Relaxed structures from a DFT study of a Si dangling bond (backed by two Si and one O) near the interface of SiO2 on Si(001)

They can include metastable forms and reference structures, such as a clean host or a free molecule. Learned potentials proposed many of the starting structures, and made any amorphous part.

A reaction's end (H6O86Si166, charge +1, net moment 1 μB), relaxed in r2SCAN:
258
Lattice="12.1738 0 0 0 12.1738 0 -0.3008 0.1299 29.8115" pbc="T T T"
O 0.974 8.33 0.001
O 5.977 6.073 0.102
Si 9.365 11.252 0.104
O 3.815 1.391 0.212
Si 2.469 8.952 0.401
Si 2.264 0.928 0.534
O 10.42 10.087 0.471
Si 4.489 5.556 0.637
Si 11.735 7.679 0.627
Si 7.12 10.569 0.62
Si 5.294 1.925 0.692
Si 11.912 3.911 0.724
Si 7.466 6.62 0.665
Si 9.565 3.284 0.884
O 9.888 0.3 1.016
Si 2.326 10.986 1.674
Si 3.524 7.343 1.823
Si 6.118 0.082 1.916
Si 1.119 2.438 1.944
Si 7.208 8.592 1.925
Si 10.911 9.434 1.915
Si 8.419 4.967 2.028
Si 12.108 5.87 1.977
Si 4.826 3.739 2.067
Si 9.666 1.397 2.213
Si 4.178 11.565 3.138
Si 5.33 8.014 3.235
Si 0.517 10.421 3.155
Si 2.922 3.144 3.309
Si 1.769 6.643 3.255
Si 9.042 9.096 3.324
Si 7.807 0.692 3.426
Si 11.585 1.787 3.444
Si 6.648 4.287 3.404
Si 10.252 5.557 3.378
Si 1.125 8.553 4.534
Si 3.548 1.223 4.554
Si 5.995 6.183 4.635
Si 4.755 9.81 4.62
Si 10.878 3.683 4.687
Si 2.368 4.92 4.717
Si 8.443 10.965 4.662
Si -0.047 12.113 4.715
Si 7.207 2.484 4.781
Si 9.653 7.346 4.751
Si 1.781 0.613 6.009
Si 5.333 1.837 6.013
Si 0.522 4.31 6.039
Si 4.205 5.532 6.033
Si 11.522 7.975 6.01
Si 2.931 9.162 5.96
Si 6.596 10.372 6.005
Si 10.261 11.56 6.039
Si 9.065 3.076 6.071
Si 7.801 6.739 6.051
Si 9.667 1.232 7.39
Si 1.144 2.458 7.359
Si 4.779 3.678 7.375
Si 8.425 4.905 7.405
Si -0.074 6.139 7.382
Si 3.569 7.362 7.365
Si 7.204 8.562 7.402
Si 10.876 9.759 7.409
Si 2.358 10.97 7.371
Si 5.985 12.198 7.373
Si 7.821 0.64 8.728
Si 11.493 1.862 8.732
Si 2.956 3.082 8.73
Si 10.266 5.526 8.736
Si 1.753 6.739 8.731
Si 0.53 10.396 8.744
Si 4.171 11.575 8.741
Si 6.599 4.274 8.755
Si 5.387 7.94 8.759
Si 9.041 9.146 8.765
Si -0.077 0.056 10.101
Si 3.562 1.25 10.084
Si 7.226 2.456 10.112
Si 10.893 3.697 10.094
Si 2.381 4.916 10.089
Si 5.979 6.095 10.127
Si 9.632 7.304 10.126
Si 1.12 8.556 10.084
Si 4.786 9.768 10.108
Si 8.426 10.997 10.095
Si 0.565 4.317 11.438
Si 11.474 7.928 11.444
Si 2.949 9.137 11.431
Si 10.264 11.614 11.439
Si 1.739 0.661 11.467
Si 5.385 1.844 11.45
Si 9.059 3.112 11.462
Si 4.163 5.497 11.521
Si 7.809 6.679 11.497
Si 6.606 10.395 11.463
Si 9.634 1.264 12.807
Si 1.218 2.527 12.839
Si -0.034 6.119 12.812
Si 7.181 8.544 12.785
Si 10.812 9.758 12.761
Si 2.355 10.971 12.755
Si 5.986 12.219 12.833
Si 4.797 3.635 12.854
Si 8.428 4.868 12.915
Si 3.525 7.352 12.854
Si 11.407 2.177 14.049
Si 0.526 10.259 14.035
Si 8.978 9.195 14.127
Si 7.803 0.756 14.186
Si 10.333 5.549 14.169
Si 5.371 7.97 14.164
Si 4.14 11.54 14.15
Si 3.04 3.011 14.303
Si 6.567 4.227 14.285
Si 1.738 6.696 14.263
H 0.043 1.183 15.072
Si 8.31 11.053 15.439
Si 5.966 6.162 15.498
Si 9.699 7.407 15.452
Si 3.58 1.087 15.642
Si 2.51 4.891 15.617
Si 1.047 8.542 15.59
Si 4.771 9.758 15.559
Si -0.037 11.876 15.589
Si 10.889 3.794 15.671
Si 7.127 2.4 15.765
Si 7.922 6.596 16.671
Si 6.403 10.924 16.811
Si 10.181 11.435 16.772
Si 8.852 3.562 16.915
Si 0.693 4.333 16.944
Si 11.23 8.45 16.908
Si 2.855 9.309 16.854
Si 1.858 12.21 16.916
Si 5.522 1.054 17.028
Si 4.321 5.535 17.037
O 8.257 5.07 17.163
O 10.68 9.949 17.265
O 2.435 10.779 17.439
O 0.425 5.785 17.626
H 4.823 4.289 17.69
O 7.843 7.644 17.916
O 1.016 3.313 18.174
O 3.059 8.334 18.161
O 6.862 10.162 18.2
O 1.301 0.738 18.265
O 9.23 3.102 18.438
O 11.349 7.842 18.415
Si 4.154 7.246 18.686
Si 7.017 8.676 18.842
Si 11.717 6.34 18.865
O 10.377 5.459 18.968
O 5.531 8.057 18.974
Si 1.591 2.101 19.078
Si 4.606 1.373 19.237
O 3.201 2.23 19.25
Si 9.673 4.152 19.609
O 4.317 12.046 19.816
O 5.628 2.161 20.211
O 0.416 6.315 20.198
O 3.715 6.683 20.161
O 7.83 8.814 20.222
O 8.405 4.653 20.442
O 0.795 2 20.477
O 10.773 3.426 20.502
H 2.135 11.014 20.601
O 6.067 5.71 20.812
O 10.595 0.88 21.133
O 8.005 1.472 21.069
H 2.421 7.944 21.114
O 8.725 11.148 21.118
Si 3.463 11.399 21.069
Si 11.537 2.207 21.206
Si 4.71 6.347 21.424
Si 6.565 2.036 21.53
Si 7.278 4.931 21.545
Si 8.129 9.705 21.546
Si 9.115 0.444 21.647
Si 0.546 6.93 21.688
O 4.221 10.107 21.676
O 1.724 8.029 21.772
O 6.755 3.519 22.146
O 11.327 7.64 22.071
O 3.352 0.36 22.218
O 5.071 7.709 22.198
O 6.73 9.833 22.331
O 4.008 5.246 22.365
O 9.209 9.038 22.52
O 5.871 1.073 22.641
Si 5.242 9.268 22.597
O 11.768 2.656 22.738
O 0.792 5.66 22.656
O 7.782 5.861 22.77
Si 4.348 1.137 23.225
O 3.913 2.686 23.183
O 9.967 4.583 23.209
Si 10.401 8.241 23.237
O 9.028 0.536 23.261
Si 3.878 4.226 23.618
Si 10.989 3.518 23.87
Si 8.955 5.663 23.871
O 9.741 7.048 24.122
Si 1.076 5.297 24.199
O 11.299 9.157 24.23
O 4.979 9.434 24.193
O 2.452 4.484 24.319
O 11.296 0.246 24.46
Si 9.842 0.935 24.592
O 4.257 0.449 24.693
O 5.045 4.502 24.711
O 10.079 2.525 24.756
O -0.101 4.324 24.756
O 1.14 6.665 25.038
O 1.701 12.001 24.963
O 4.815 7.05 25.125
O 8.377 5.118 25.267
Si 5.438 8.507 25.448
O 7.065 8.495 25.593
Si 0.223 12.168 25.604
Si 11.183 9.389 25.84
Si 3.09 12.279 25.766
O 9.052 0.437 25.885
Si 4.948 5.628 25.874
O 9.588 9.438 26.092
O -0.242 10.763 26.304
Si 1.116 7.381 26.486
O 2.262 8.524 26.503
O 0.315 1.331 26.558
O 11.863 8.145 26.643
Si 8.073 9.265 26.613
O 2.913 1.4 26.733
Si 7.746 5.076 26.747
O 3.311 11.008 26.734
O 3.67 5.279 26.779
O 6.281 5.755 26.768
O 7.448 10.747 26.818
O 4.822 8.973 26.876
O 7.453 3.551 27.179
Si 8.27 12.093 27.178
Si 3.327 9.48 27.254
Si 1.558 1.937 27.452
O 1.75 3.558 27.612
O 1.374 6.216 27.603
O 7.261 1.033 27.752
Si 2.47 5.017 27.817
O 8.739 5.866 27.761
O 8.172 8.466 28.013
Si 7.28 2.514 28.395
O 9.322 11.736 28.354
Si 8.743 7.15 28.784
O 3.028 9.382 28.845
O 1.268 1.22 28.88
H -0.158 4.28 29.128
O 5.89 2.616 29.238
H 6.028 10.481 29.192
O 8.559 2.79 29.342
O 3.152 5.156 29.284
O 10.271 7.421 29.32

A reaction's end (H6O86Si166, charge +1, net moment 1 μB), relaxed in HSE06:
258
Lattice="12.1738 0 0 0 12.1738 0 -0.3008 0.1299 29.8115" pbc="T T T"
O 0.973 8.331 0.032
O 5.984 6.082 0.131
Si 9.374 11.263 0.13
O 3.824 1.378 0.252
Si 2.466 8.955 0.418
O 10.434 10.112 0.51
Si 2.272 0.925 0.564
Si 4.494 5.562 0.645
Si 5.303 1.918 0.717
Si 7.471 6.626 0.691
Si 11.731 7.685 0.65
Si 7.133 10.572 0.652
Si 11.914 3.913 0.762
Si 9.569 3.296 0.921
O 9.876 0.325 1.026
Si 2.332 10.984 1.699
Si 3.527 7.346 1.834
Si 6.125 0.079 1.945
Si 10.918 9.439 1.942
Si 1.124 2.437 1.969
Si 12.108 5.876 2.001
Si 7.214 8.596 1.951
Si 4.83 3.742 2.075
Si 8.423 4.977 2.056
Si 9.666 1.404 2.236
Si 5.332 8.014 3.249
Si 0.527 10.419 3.179
Si 4.183 11.56 3.157
Si 2.929 3.147 3.323
Si 1.775 6.645 3.268
Si 9.049 9.096 3.346
Si 6.65 4.288 3.418
Si 10.257 5.562 3.402
Si 7.812 0.691 3.451
Si 11.591 1.784 3.461
Si 1.136 8.552 4.549
Si 3.554 1.224 4.563
Si 6 6.183 4.644
Si 4.76 9.806 4.637
Si 10.885 3.682 4.698
Si 2.373 4.922 4.727
Si 8.45 10.963 4.68
Si -0.041 12.111 4.732
Si 7.21 2.487 4.796
Si 9.661 7.348 4.773
Si 1.789 0.614 6.017
Si 5.336 1.836 6.021
Si 0.529 4.31 6.046
Si 4.213 5.531 6.038
Si 11.534 7.976 6.022
Si 2.938 9.158 5.975
Si 6.601 10.37 6.016
Si 9.072 3.077 6.079
Si 7.806 6.738 6.062
Si 10.268 11.559 6.052
Si 9.675 1.233 7.395
Si 1.151 2.46 7.363
Si 4.781 3.677 7.377
Si 8.434 4.905 7.41
Si -0.064 6.14 7.387
Si 3.579 7.354 7.372
Si 7.21 8.561 7.409
Si 10.887 9.758 7.418
Si 2.364 10.97 7.376
Si 5.99 12.197 7.376
Si 7.826 0.642 8.725
Si 11.501 1.864 8.732
Si 2.962 3.081 8.735
Si 6.603 4.27 8.75
Si 10.277 5.527 8.737
Si 1.768 6.723 8.735
Si 4.176 11.576 8.741
Si 5.394 7.938 8.762
Si 9.049 9.145 8.766
Si 0.539 10.398 8.75
Si -0.067 0.061 10.102
Si 3.562 1.246 10.083
Si 7.233 2.458 10.105
Si 10.906 3.701 10.088
Si 2.378 4.9 10.105
Si 5.987 6.089 10.12
Si 9.641 7.305 10.125
Si 1.144 8.548 10.069
Si 4.787 9.767 10.104
Si 8.441 11.001 10.085
Si 5.388 1.847 11.436
Si 9.068 3.118 11.439
Si 11.505 7.912 11.42
Si 2.956 9.139 11.434
Si 6.615 10.398 11.44
Si 10.265 11.635 11.432
Si 1.746 0.665 11.474
Si 0.571 4.276 11.46
Si 4.174 5.495 11.512
Si 7.815 6.668 11.491
Si 10.884 9.767 12.705
Si 9.7 1.319 12.789
Si 4.802 3.635 12.841
Si -0.028 6.1 12.794
Si 3.533 7.349 12.844
Si 7.179 8.545 12.754
Si 2.337 10.965 12.755
Si 5.99 12.215 12.808
Si 1.185 2.485 12.883
Si 8.446 4.86 12.909
Si 9.051 9.131 14.012
Si 7.817 0.81 14.104
Si 0.509 10.318 14.081
Si 4.138 11.562 14.124
Si 11.492 1.918 14.208
Si 10.36 5.504 14.168
Si 1.738 6.689 14.237
Si 5.386 7.96 14.155
Si 3.042 3.021 14.278
Si 6.573 4.22 14.267
Si 8.636 11.123 15.176
Si 9.714 7.388 15.416
Si -0.066 12.17 15.4
Si 5.964 6.148 15.487
Si 1.016 8.525 15.543
Si 4.671 9.74 15.516
Si 3.579 1.109 15.617
Si 10.921 3.722 15.635
Si 2.493 4.893 15.6
Si 7.167 2.399 15.752
H 7.307 10.658 15.905
Si 7.925 6.607 16.63
Si 10.334 11.44 16.713
Si 1.788 0.101 16.816
Si 2.765 9.324 16.824
Si 8.894 3.581 16.895
Si 0.675 4.327 16.933
Si 11.233 8.436 16.875
Si 6.104 10.941 16.937
Si 5.499 1.127 17.019
Si 4.293 5.562 17.011
O 8.29 5.089 17.12
O 10.725 9.946 17.225
O 2.316 10.811 17.32
O 0.394 5.777 17.611
H 4.785 4.333 17.702
O 7.826 7.691 17.849
O 1.277 0.765 18.204
O 1.038 3.339 18.177
O 3.056 8.399 18.151
O 6.805 10.189 18.193
O 9.213 3.121 18.427
O 11.323 7.834 18.382
Si 4.131 7.281 18.655
Si 7.005 8.681 18.813
Si 11.7 6.343 18.851
O 5.524 8.067 18.941
O 10.365 5.465 18.99
Si 1.572 2.097 19.055
Si 4.583 1.359 19.247
O 3.182 2.206 19.255
Si 9.659 4.153 19.608
O 4.302 12.024 19.802
O 3.718 6.703 20.13
O 5.62 2.124 20.214
O 0.404 6.343 20.18
O 7.831 8.839 20.177
O 0.768 1.976 20.447
O 8.395 4.65 20.446
O 10.751 3.406 20.488
H 2.124 11.009 20.615
O 6.072 5.731 20.808
O 10.579 0.869 21.137
O 7.992 1.461 21.096
H 2.413 7.953 21.092
O 8.711 11.147 21.13
Si 3.455 11.394 21.075
Si 11.522 2.193 21.191
Si 4.699 6.35 21.398
Si 6.551 2.027 21.538
Si 7.266 4.929 21.543
Si 8.119 9.698 21.527
Si 9.106 0.437 21.666
Si 0.535 6.96 21.666
O 1.705 8.066 21.731
O 4.214 10.109 21.69
O 6.726 3.519 22.123
O 11.322 7.665 22.06
O 3.357 0.365 22.211
O 5.034 7.703 22.197
O 3.999 5.23 22.315
O 6.716 9.801 22.301
O 9.191 9.019 22.494
O 0.793 5.698 22.637
Si 5.23 9.254 22.599
O 5.859 1.081 22.66
O 11.761 2.654 22.716
O 7.769 5.833 22.783
Si 4.334 1.143 23.232
O 3.898 2.688 23.183
O 9.96 4.575 23.208
Si 10.384 8.24 23.226
O 9.036 0.527 23.278
Si 3.871 4.236 23.587
Si 10.993 3.515 23.853
Si 8.951 5.65 23.875
O 9.73 7.04 24.098
Si 1.075 5.316 24.173
O 11.263 9.159 24.229
O 4.994 9.422 24.194
O 2.45 4.507 24.283
O 11.3 0.252 24.483
Si 9.848 0.938 24.606
O 4.236 0.456 24.697
O 10.092 2.526 24.75
O -0.093 4.332 24.72
O 5.039 4.528 24.671
O 1.143 6.67 25.029
O 1.694 12.003 24.979
O 4.808 7.059 25.155
O 8.398 5.115 25.283
Si 5.434 8.513 25.468
O 7.057 8.509 25.628
Si 0.22 12.161 25.627
Si 11.174 9.378 25.841
Si 3.08 12.282 25.779
O 9.062 0.451 25.904
Si 4.946 5.619 25.865
O 9.586 9.421 26.115
O -0.249 10.749 26.303
Si 1.122 7.376 26.479
O 2.26 8.523 26.514
O 0.318 1.311 26.596
O 11.868 8.135 26.629
Si 8.073 9.271 26.641
O 2.91 1.398 26.748
O 6.282 5.734 26.749
O 3.298 11.01 26.742
Si 7.753 5.075 26.757
O 3.68 5.235 26.769
O 7.466 10.76 26.838
O 4.809 8.991 26.884
O 7.466 3.558 27.207
Si 8.288 12.103 27.2
Si 3.314 9.485 27.266
Si 1.561 1.93 27.478
O 1.753 3.55 27.636
O 1.391 6.204 27.584
O 7.287 1.045 27.776
Si 2.483 5.007 27.817
O 8.726 5.884 27.772
O 8.169 8.475 28.041
Si 7.294 2.522 28.424
O 9.331 11.736 28.378
Si 8.74 7.157 28.804
O 1.284 1.219 28.908
O 3.012 9.389 28.855
H -0.162 4.276 29.164
H 6.04 10.485 29.225
O 5.902 2.6 29.263
O 3.17 5.175 29.276
O 10.265 7.427 29.346
O 8.56 2.818 29.375
